Relaxed structures: amorphous Ge25Sb20Se33Te22

A learned potential made each cell by melting and quenching, and DFT then relaxed it at 0 K.

A cell of the glass, with its volume free (Ge25Sb20Se33Te22), relaxed in r2SCAN+rVV10:
100
Lattice="14.6368 0 0 0 14.6368 0 0 0 14.6368" pbc="T T T"
Se 8.168 7.545 0.087
Sb 7.59 4.816 0.315
Ge 5.136 1.189 0.81
Ge 6.151 8.281 1.024
Sb 9.183 0.417 1.145
Se 3.829 3.204 1.08
Te 4.064 6.666 1.059
Se 7.583 12.988 1.114
Te 10.325 4.316 1.221
Ge 2.923 11.949 1.19
Te 0.784 8.497 1.423
Se 0.518 4.535 1.982
Se 12.036 7.413 1.989
Sb 1.121 2.013 2.201
Te 12.971 1.293 2.264
Sb 14.052 10.819 2.305
Se 1.468 13.59 2.347
Te 9.988 10.867 2.557
Ge 12.818 3.984 2.789
Sb 9.651 6.681 2.797
Te 7.182 4.395 3.127
Se 5.405 0.869 3.15
Ge 5.314 6.164 3.322
Ge 12.022 9.381 3.275
Ge 6.679 13.461 3.258
Se 6.398 8.318 3.419
Sb 2.796 9.081 3.559
Se 5.244 11.633 3.589
Se 0.824 10.686 4.579
Ge 2.191 12.903 4.577
Se 1.759 7.04 4.817
Ge 10.025 11.774 4.988
Te 9.448 1.248 5.055
Ge 3.716 5.73 5.179
Ge 8.27 13.55 5.178
Se 2.748 3.593 5.304
Se 13.025 3.8 5.269
Sb 12.52 1.291 5.419
Se 10.373 6.457 5.38
Se 12.25 12.585 5.42
Ge 11.418 8.565 5.526
Ge 4.366 11.926 5.964
Se 4.543 9.348 6.071
Te 0.861 0.228 6.157
Ge 4.637 2.308 6.322
Se 9.732 9.97 6.528
Se 13.397 8.14 6.794
Te 6.402 13.625 7.006
Se 5.01 6.193 7.171
Se 9.994 3.836 7.49
Sb 8.072 2.089 7.673
Ge 3.022 0.994 7.795
Sb 2.771 8.583 7.83
Te 1.593 11.145 7.922
Ge 12.272 12.16 7.86
Ge 13.777 10.142 8.077
Ge 4.746 4.033 8.191
Te 12.279 1.415 8.374
Sb 14.172 13.966 8.592
Te 9.412 12.836 8.814
Te 6.947 9.277 8.89
Sb 14.147 4.189 8.982
Se 3.675 13.744 8.951
Sb 9.119 5.555 9.195
Se 12.263 6.179 9.367
Se 1.617 2.124 9.548
Te 6.803 3.881 9.846
Ge 2.973 4.104 9.942
Ge 4.506 9.065 9.875
Sb 6.717 12.536 9.947
Sb 9.249 0.832 10.018
Se 1.403 5.857 9.968
Sb 10.523 9.036 10.086
Te 14.502 9.506 10.571
Se 6.738 0.379 10.746
Sb 10.702 11.746 11.15
Se 4.005 11 11.267
Se 13.547 3.344 11.392
Ge 1.288 12.689 11.411
Ge 12.118 5.231 11.523
Sb 7.978 8.713 11.48
Se 4.563 7.459 11.665
Se 13.611 13.779 11.71
Te 9.624 4.517 11.809
Se 4.1 3.731 12.038
Ge 12.418 8.736 11.952
Sb 2.795 0.329 12.149
Te 8.182 11.424 12.432
Ge 3.79 9.32 13.021
Se 12.822 6.74 13.21
Ge 1.245 9.272 13.446
Te 10.535 14.49 13.374
Sb 2.204 4.081 13.776
Se 1.252 11.718 13.839
Te 0.838 1.529 13.911
Te 12.011 10.375 14.024
Te 7.357 1.851 14.141
Sb 12.969 13.116 14.097
Te 4.363 13.663 14.127
Se 5.563 10.239 14.48

A cell of the glass, with its volume free (Ge25Sb20Se33Te22), relaxed in r2SCAN+rVV10:
100
Lattice="14.5799 0 0 0 14.5799 0 0 0 14.5799" pbc="T T T"
Te 13.365 11.601 0.166
Te 13.659 7.589 0.305
Se 13.39 1.134 0.807
Ge 6.518 1.738 0.752
Se 3.14 6.422 0.753
Sb 13.438 4.848 0.909
Se 6.466 8.655 0.944
Se 5.859 12.855 0.97
Ge 11.648 13.726 1.047
Se 2.894 10.358 1.12
Sb 3.721 0.575 1.518
Se 6.601 4.097 1.636
Sb 1.518 13.194 1.839
Te 8.719 0.879 2.149
Ge 5.133 6.878 2.147
Se 9.329 11.415 2.091
Te 2.043 2.855 2.159
Ge 7.687 13.109 2.484
Ge 4.822 10.908 2.565
Ge 0.277 8.289 2.697
Se 10.126 6.585 2.967
Sb 0.047 0.793 3.077
Se 12.565 13.354 3.386
Te 12.473 9.651 3.51
Se 11.752 2.731 3.838
Te 14.089 5.951 3.808
Te 3.575 8.45 3.846
Ge 5.99 3.787 3.906
Te 3.078 12.742 4.147
Sb 7.971 6.812 4.337
Se 5.394 1.443 4.391
Se 4.028 4.897 4.608
Sb 10.905 0.361 4.659
Ge 11.801 7.176 4.692
Ge 2.92 2.657 4.774
Se 7.007 12.905 4.799
Ge 1.656 10.589 5.016
Se 7.82 4.391 5.284
Sb 7.634 10.419 5.266
Ge 5.138 9.17 5.758
Ge 12.671 2.925 6.029
Ge 12.554 10.418 6.014
Se 10.619 11.796 6.246
Se 14.339 12.025 6.227
Se 0.411 3.481 6.429
Se 1.382 7.258 6.383
Se 9.267 7.78 6.434
Se 12.487 0.704 6.745
Ge 5.934 1.416 6.771
Se 8.291 1.578 6.86
Te 11.032 4.775 6.924
Te 3.405 10.706 7.168
Te 5.351 7.089 7.362
Te 1.584 0.138 7.526
Ge 0.304 5.541 7.62
Se 4.744 3.196 7.798
Se 7.354 10.743 7.899
Se 5.491 13.932 7.856
Ge 12.586 8.784 7.963
Ge 12.639 6.292 8.291
Sb 7.705 8.161 8.48
Sb 2.34 8.273 8.648
Ge 9.816 11.693 8.588
Sb 0.941 12.228 8.709
Ge 8.234 1.638 9.247
Se 14.487 9.26 9.405
Se 10.805 9.538 9.386
Te 1.879 5.313 9.669
Te 10.419 0.436 9.82
Se 13.865 2.529 9.786
Te 8.236 4.277 9.768
Ge 4.449 2.117 9.922
Sb 6.238 0.158 10.242
Sb 2.01 0.913 10.173
Sb 11.307 3.136 10.169
Te 13.271 13 10.603
Se 3.132 13.12 10.567
Se 12.283 6.044 10.669
Se 4.593 3.97 11.436
Se 6.945 9.345 11.635
Sb 0.106 6.41 11.735
Ge 6.916 3.97 11.988
Sb 8.694 7.407 12.002
Ge 13.756 2.093 12.15
Te 1.979 9.371 12.204
Sb 12.095 10.713 12.363
Te 9.969 12.545 12.503
Sb 11.12 2.299 12.948
Sb 3.605 7.096 12.92
Ge 2.547 13.152 12.942
Se 7.65 1.993 13.022
Sb 14.457 14.093 13.018
Te 0.714 4.034 13.216
Te 3.7 0.894 13.345
Se 7.096 5.889 13.414
Ge 5.358 9.07 13.456
Ge 3.652 10.944 13.543
Te 11.001 4.865 14.052
Te 10.178 8.715 14.082
Sb 8.38 10.922 14.244

A cell of the glass, with its volume free (Ge25Sb20Se33Te22), relaxed in r2SCAN+rVV10:
100
Lattice="14.4832 0 0 0 14.4832 0 0 0 14.4832" pbc="T T T"
Sb 0.882 6.682 0.047
Se 0.276 12.676 0.047
Se 10.808 4.751 0.176
Sb 4.669 7.212 0.207
Ge 14.114 2.993 0.347
Se 1.738 1.65 0.703
Ge 11.578 7.028 0.688
Se 5.751 10.01 0.874
Ge 1.719 10.982 0.865
Se 4.178 13.564 0.85
Se 0.007 9.236 0.951
Ge 6.007 4.212 1.528
Sb 10.789 14.443 1.486
Te 7.397 2.044 1.652
Se 7.43 6.127 1.66
Sb 11.775 11.666 1.663
Se 12.897 1.262 2.338
Se 9.39 10.704 2.254
Ge 9.424 4.727 2.372
Ge 0.63 0.002 2.458
Te 13.733 5.328 3.039
Se 2.852 7.353 2.961
Se 10.232 7.093 3.138
Sb 2.186 4.693 3.433
Sb 0.67 8.678 3.53
Te 2.18 11.173 3.454
Sb 5.853 11.995 3.63
Se 5.077 4.51 3.724
Te 8.028 13.836 3.911
Te 12.652 11.254 4.312
Te 1.479 1.778 4.548
Te 6.862 9.51 4.547
Ge 11.85 6.151 4.618
Sb 9.766 10.001 4.688
Sb 5.492 2.154 4.824
Ge 13.414 2.737 4.995
Ge 8.388 5.165 5.015
Ge 13.914 13.701 4.992
Se 7.8 2.772 5.797
Se 10.755 4.307 5.756
Se 11.984 0.582 5.891
Ge 2.553 5.167 6.08
Te 9.17 12.565 6.059
Se 4.393 6.778 6.165
Sb 3.873 9.595 6.175
Te 4.982 12.666 6.272
Se 12.366 7.544 6.4
Te 1.093 9.666 6.675
Se 8.087 6.869 6.753
Te 4.217 3.324 7.131
Ge 7.068 11.259 7.474
Te 0.364 13.094 7.548
Te 13.928 3.678 7.656
Sb 2.521 0.738 7.765
Ge 7.875 0.696 7.807
Ge 11.65 5.545 7.822
Ge 0.986 5.937 7.859
Ge 7.101 5.278 8.329
Sb 12.631 0.218 8.466
Ge 4.949 6.696 8.573
Se 9.948 1.725 8.798
Te 11.516 11.99 8.782
Te 4.495 9.337 8.943
Sb 1.219 8.624 9.327
Se 6.467 2.197 9.444
Se 13.003 8.555 9.403
Se 7.542 12.949 9.36
Se 3.756 13.515 9.367
Te 2.932 5.358 9.721
Sb 1.548 2.346 10.054
Te 8.612 9.398 10.109
Sb 9.12 5.548 10.261
Ge 8.642 2.943 10.415
Ge 13.016 10.598 10.612
Ge 9.457 11.932 10.664
Sb 5.506 0.134 10.955
Te 1.046 10.956 11.018
Te 0.053 0.183 11.222
Sb 13.915 5.14 11.226
Se 12.009 3.347 11.432
Ge 10.729 8.308 11.644
Te 3.701 2.119 11.922
Te 4.701 11.358 11.913
Ge 9.479 14.322 12.097
Te 6.138 7.385 12.208
Se 11.66 10.482 12.536
Se 8.742 2.272 12.746
Ge 13.129 1.756 12.846
Se 13.381 7.153 12.847
Sb 7.112 10.009 12.841
Se 1.104 4.253 12.986
Sb 8.409 5.67 13.177
Se 2.69 7.911 13.151
Sb 2.311 14.225 13.441
Se 11.674 14.293 13.414
Ge 6.73 0.898 13.743
Se 9.486 8.012 13.882
Se 8.181 13.367 13.979
Se 4.397 4.518 14.349
Ge 4.057 11.351 14.432

A cell of the glass, with its volume free (Ge25Sb20Se33Te22), relaxed in r2SCAN+rVV10:
100
Lattice="14.5324 0 0 0 14.5324 0 0 0 14.5324" pbc="T T T"
Se 2.449 10.868 0.358
Te 7.606 14.365 0.532
Se 13.26 3.49 0.634
Ge 2.341 5.819 0.676
Se 0.419 7.529 0.714
Sb 10.651 8.628 0.92
Sb 0.867 0.53 0.989
Se 9.414 11.036 1.013
Se 3.447 0.162 1.32
Se 3.846 7.729 1.415
Te 9.38 3.47 1.516
Te 5.422 3.729 1.451
Se 5.671 11.064 2.091
Se 0.408 12.674 2.2
Ge 11.75 2.81 2.323
Te 11.672 0.283 3.032
Se 11.791 9.811 3.005
Te 7.742 8.069 3.072
Te 1.729 4.984 3.192
Ge 7.905 10.784 3.197
Sb 14.419 9.442 3.289
Ge 3.801 3.395 3.477
Se 0.773 1.687 3.68
Ge 3.202 0.944 4.035
Ge 5.002 12.165 4.088
Se 5.958 14.328 4.068
Ge 7.271 4.869 4.19
Se 11.869 4.176 4.35
Sb 14.281 13.953 4.416
Se 8.258 2.58 4.561
Se 13.816 7.195 4.675
Sb 9.938 7.428 4.736
Se 2.742 8.891 4.766
Sb 2.505 12.584 5.009
Sb 8.337 13.755 5.266
Se 5.005 4.512 5.362
Ge 11.235 1.333 5.604
Se 13.986 10.715 5.638
Sb 1.708 6.78 5.855
Se 5.77 10.681 5.867
Sb 13.906 4.011 6.076
Se 9.194 9.416 6.166
Se 8.388 5.821 6.253
Ge 9.859 3.606 6.424
Ge 7.382 1.433 6.573
Ge 1.872 10.355 6.621
Se 3.053 1.671 6.734
Ge 13.203 8.579 6.764
Te 13.533 1.383 6.979
Ge 5.233 2.68 7.009
Ge 7.185 12.178 7.055
Te 10.76 13.58 7.065
Ge 3.397 13.81 7.249
Te 12.124 5.257 7.992
Se 0.684 8.11 8.011
Sb 10.925 9.988 7.976
Se 8.514 2.546 8.397
Te 5.718 13.838 8.568
Te 3.229 5.63 8.838
Se 8.497 11.275 8.853
Te 1.37 13.439 8.875
Se 4.029 10.395 9.169
Sb 10.984 0.853 9.269
Te 6.546 7.513 9.284
Sb 5.434 3.981 9.426
Te 10.658 7.999 9.916
Te 0.174 2.535 10.186
Se 12.652 13.542 10.233
Ge 13.281 4.683 10.335
Ge 5.837 11.642 10.382
Ge 2.521 11.709 10.471
Se 3.971 2.085 10.616
Sb 4.183 7.676 10.858
Te 8.853 0.013 11.037
Ge 8.75 5.162 11.03
Sb 8.217 8.866 11.089
Te 0.084 6.723 11.266
Se 0.805 10.269 11.311
Ge 2.207 3.877 11.511
Te 11.187 4.058 11.914
Sb 10.164 12.22 11.966
Te 4.158 12.769 12.215
Sb 12.909 0.443 12.38
Ge 5.615 1.198 12.367
Te 4.706 5.441 12.573
Se 8.69 6.918 12.808
Te 1.021 13.977 12.761
Te 7.483 3.365 12.887
Se 5.479 9.209 13.032
Se 12.211 9.064 13.427
Ge 13.334 6.866 13.569
Sb 0.225 11.334 13.654
Sb 7.748 11.926 13.66
Sb 9.496 1.527 13.779
Ge 2.877 8.735 13.812
Se 1.97 2.833 13.86
Se 11.606 13.196 13.887
Ge 4.155 2.001 14.369
Ge 11.568 5.178 14.386
Sb 6.024 7.099 14.474

A cell of the glass, with its volume free (Ge25Sb20Se33Te22), relaxed in r2SCAN+rVV10:
100
Lattice="14.5375 0 0 0 14.5375 0 0 0 14.5375" pbc="T T T"
Sb 10.066 2.096 0.1
Ge 4.45 3.895 0.099
Se 7.183 9.613 0.28
Se 9.693 12.993 0.304
Se 6.636 2.902 0.382
Te 11.834 9.32 0.518
Se 4.752 14.187 0.764
Sb 12.154 13.23 1.148
Sb 2.107 7.522 1.187
Sb 0.329 2.476 1.311
Sb 5.2 11.006 1.47
Se 10.757 3.987 1.759
Se 8.201 6.18 1.762
Ge 9.075 10.994 1.805
Se 1.008 11.526 1.785
Ge 7.047 14.464 1.787
Te 2.859 3.753 2.153
Ge 6.985 8.151 2.208
Ge 0.663 9.316 2.71
Se 0.259 0.298 2.838
Sb 6.685 3.481 2.953
Ge 12.739 9.386 2.976
Se 7.054 12.174 3.017
Te 4.653 8.738 3.167
Ge 3.556 0.771 3.3
Te 12.045 6.873 3.29
Ge 9.354 3.199 3.548
Te 14.197 3.753 3.735
Te 10.393 0.768 3.9
Se 6.088 1.052 3.856
Ge 9.231 6.685 4.019
Se 8.318 8.959 4.029
Se 3.647 12.839 4.096
Sb 11.165 11.208 4.182
Ge 1.05 12.383 4.168
Se 1.78 9.976 4.73
Sb 13.336 1.276 4.915
Se 1.001 6.657 4.957
Ge 13.243 6.653 5.63
Ge 3.165 1.361 5.744
Te 6.735 5.483 5.847
Te 12.842 12.643 5.868
Sb 9.417 4.442 6.023
Se 3.103 3.737 6.113
Sb 10.333 9.511 6.365
Ge 4.305 12.65 6.431
Ge 9.933 0.722 6.597
Ge 1.459 8.34 6.709
Se 6.014 11.007 6.722
Se 3.924 7.755 6.77
Se 8.835 13.133 6.775
Se 1.205 0.442 6.862
Se 8.175 2.274 6.858
Te 12.93 4.484 7.031
Se 4.946 0.273 7.091
Te 12.915 8.771 7.204
Se 2.571 11.433 7.738
Se 11.782 1.104 7.872
Sb 7.286 7.427 7.858
Ge 4.329 9.767 7.899
Sb 10.727 11.901 8.062
Ge 2.945 3.553 8.454
Ge 14.424 6.293 8.622
Ge 1.717 1.486 8.982
Se 5.303 3.381 9.006
Te 9.208 5.79 9.093
Se 14.428 12.831 9.411
Se 1.913 5.286 9.678
Sb 5.171 6.579 9.679
Te 8.477 10.454 9.669
Te 7.646 0.064 9.783
Se 3.41 0.099 9.959
Ge 6.222 12.028 10.003
Sb 10.779 7.868 10.277
Te 14.303 2.241 10.47
Te 4.76 9.324 10.45
Ge 1.797 11.646 10.48
Te 0.379 9.34 10.555
Te 12.682 5.82 10.782
Te 10.073 13.874 10.909
Ge 5.624 3.369 11.392
Sb 13.64 14.201 11.432
Se 11.928 11.034 11.717
Sb 6.863 5.729 11.934
Sb 2.167 7.728 12.076
Sb 7.328 1.448 12.236
Ge 3.278 0.497 12.264
Te 10.47 3.574 12.313
Sb 9.412 11.473 12.306
Se 3.405 3.045 12.494
Se 6.089 12.048 12.527
Se 9.714 7.619 12.608
Ge 5.475 14.259 13.053
Ge 11.441 5.944 13.401
Te 1.232 13.927 13.388
Te 0.37 6.301 13.811
Sb 13.474 11.264 13.885
Te 4.897 6.358 13.953
Se 2.602 9.455 14.032
Se 12.443 0.984 14.406

A cell of the glass, with its volume free (Ge25Sb20Se33Te22), relaxed in r2SCAN+rVV10:
100
Lattice="14.6758 0 0 0 14.6758 0 0 0 14.6758" pbc="T T T"
Ge 14.536 4.719 0.109
Sb 10.984 14.619 0.246
Se 0.219 2.114 0.402
Te 13.078 7.685 0.588
Sb 10.938 2.771 1.165
Se 3.323 3.845 1.421
Se 3.58 9.892 1.444
Te 13.289 13.423 1.441
Ge 3.356 7.546 1.498
Se 5.64 6.88 1.738
Sb 10.68 11.132 1.919
Sb 4.94 0.691 2.114
Ge 13.346 2.486 2.249
Se 7.236 3.522 2.327
Ge 5.231 4.694 2.533
Sb 13.217 9.744 2.461
Te 8.369 9.571 2.571
Se 14.074 4.756 2.677
Te 5.564 12.674 2.755
Te 9.925 0.299 3.149
Se 10.622 6.32 3.444
Se 2.006 7.009 3.396
Se 2.736 0.596 3.479
Sb 1.94 4.356 3.73
Ge 12.359 14.254 3.727
Te 1.599 11.668 4.225
Se 13.772 1.403 4.321
Ge 9.18 7.93 4.433
Sb 12.626 7.716 4.472
Ge 3.629 13.249 4.452
Ge 10.569 11.452 4.626
Se 4.647 4.901 4.844
Sb 6.402 0.724 5.029
Te 5.466 9.805 4.992
Se 12.517 12.679 5.481
Te 8.368 4.281 5.711
Se 10.862 9.237 5.771
Sb 2.606 9.421 5.813
Ge 6.01 3.208 5.974
Ge 8.815 12.302 6.23
Sb 8.935 0.321 6.421
Sb 7.533 6.896 6.401
Se 14.378 9.43 6.422
Se 12.066 4.341 6.564
Ge 6.366 11.676 6.553
Sb 4.727 13.833 6.834
Te 1.168 4.142 6.902
Ge 0.592 12.365 6.979
Se 1.275 0.069 7.279
Se 4.011 7.168 7.539
Sb 13.763 5.896 7.831
Se 9.534 7.094 8.025
Te 2.931 11.163 8.009
Se 4.883 3.281 8.078
Ge 3.243 5.04 8.2
Se 12.202 0.805 8.293
Se 9.987 11.685 8.273
Ge 11.696 3.138 8.585
Ge 14.004 9.643 8.726
Se 7.673 0.006 8.761
Te 6.278 10.708 9.024
Te 9.249 3.415 9.394
Se 13.955 11.972 9.463
Ge 8.112 12.462 9.535
Ge 0.473 14.574 9.548
Se 12.045 8.624 9.55
Se 0.836 8.226 9.943
Ge 4.046 7.596 10.039
Te 13.348 4.359 10.21
Te 6.575 6.292 10.179
Sb 8.637 8.293 10.215
Sb 11.051 14.422 10.376
Se 2.965 5.322 10.515
Sb 1.763 11.127 10.835
Se 2.592 13.638 10.765
Te 5.937 1.969 11.067
Ge 13.422 7.42 11.215
Sb 10.209 2.18 11.699
Se 10.264 6.773 11.723
Se 1.373 1.978 11.842
Te 8.128 12.82 12.118
Ge 7.964 0.77 12.204
Se 4.056 10.526 12.276
Te 13.002 14.085 12.479
Ge 13.708 2.127 12.691
Sb 6.115 6.323 12.983
Ge 1.573 14.447 12.955
Ge 13.286 9.199 13.101
Sb 4.397 2.679 13.304
Te 7.189 8.917 13.303
Te 10.972 10.504 13.306
Te 8.385 4.704 13.434
Te 0.486 11.063 13.701
Ge 2.694 9.617 13.921
Se 2.441 7.216 13.988
Sb 9.816 7.953 14.031
Te 4.188 14.661 14.056
Se 12.127 4.487 14.202
Se 7.869 0.846 14.623
Ge 6.807 3.012 14.659
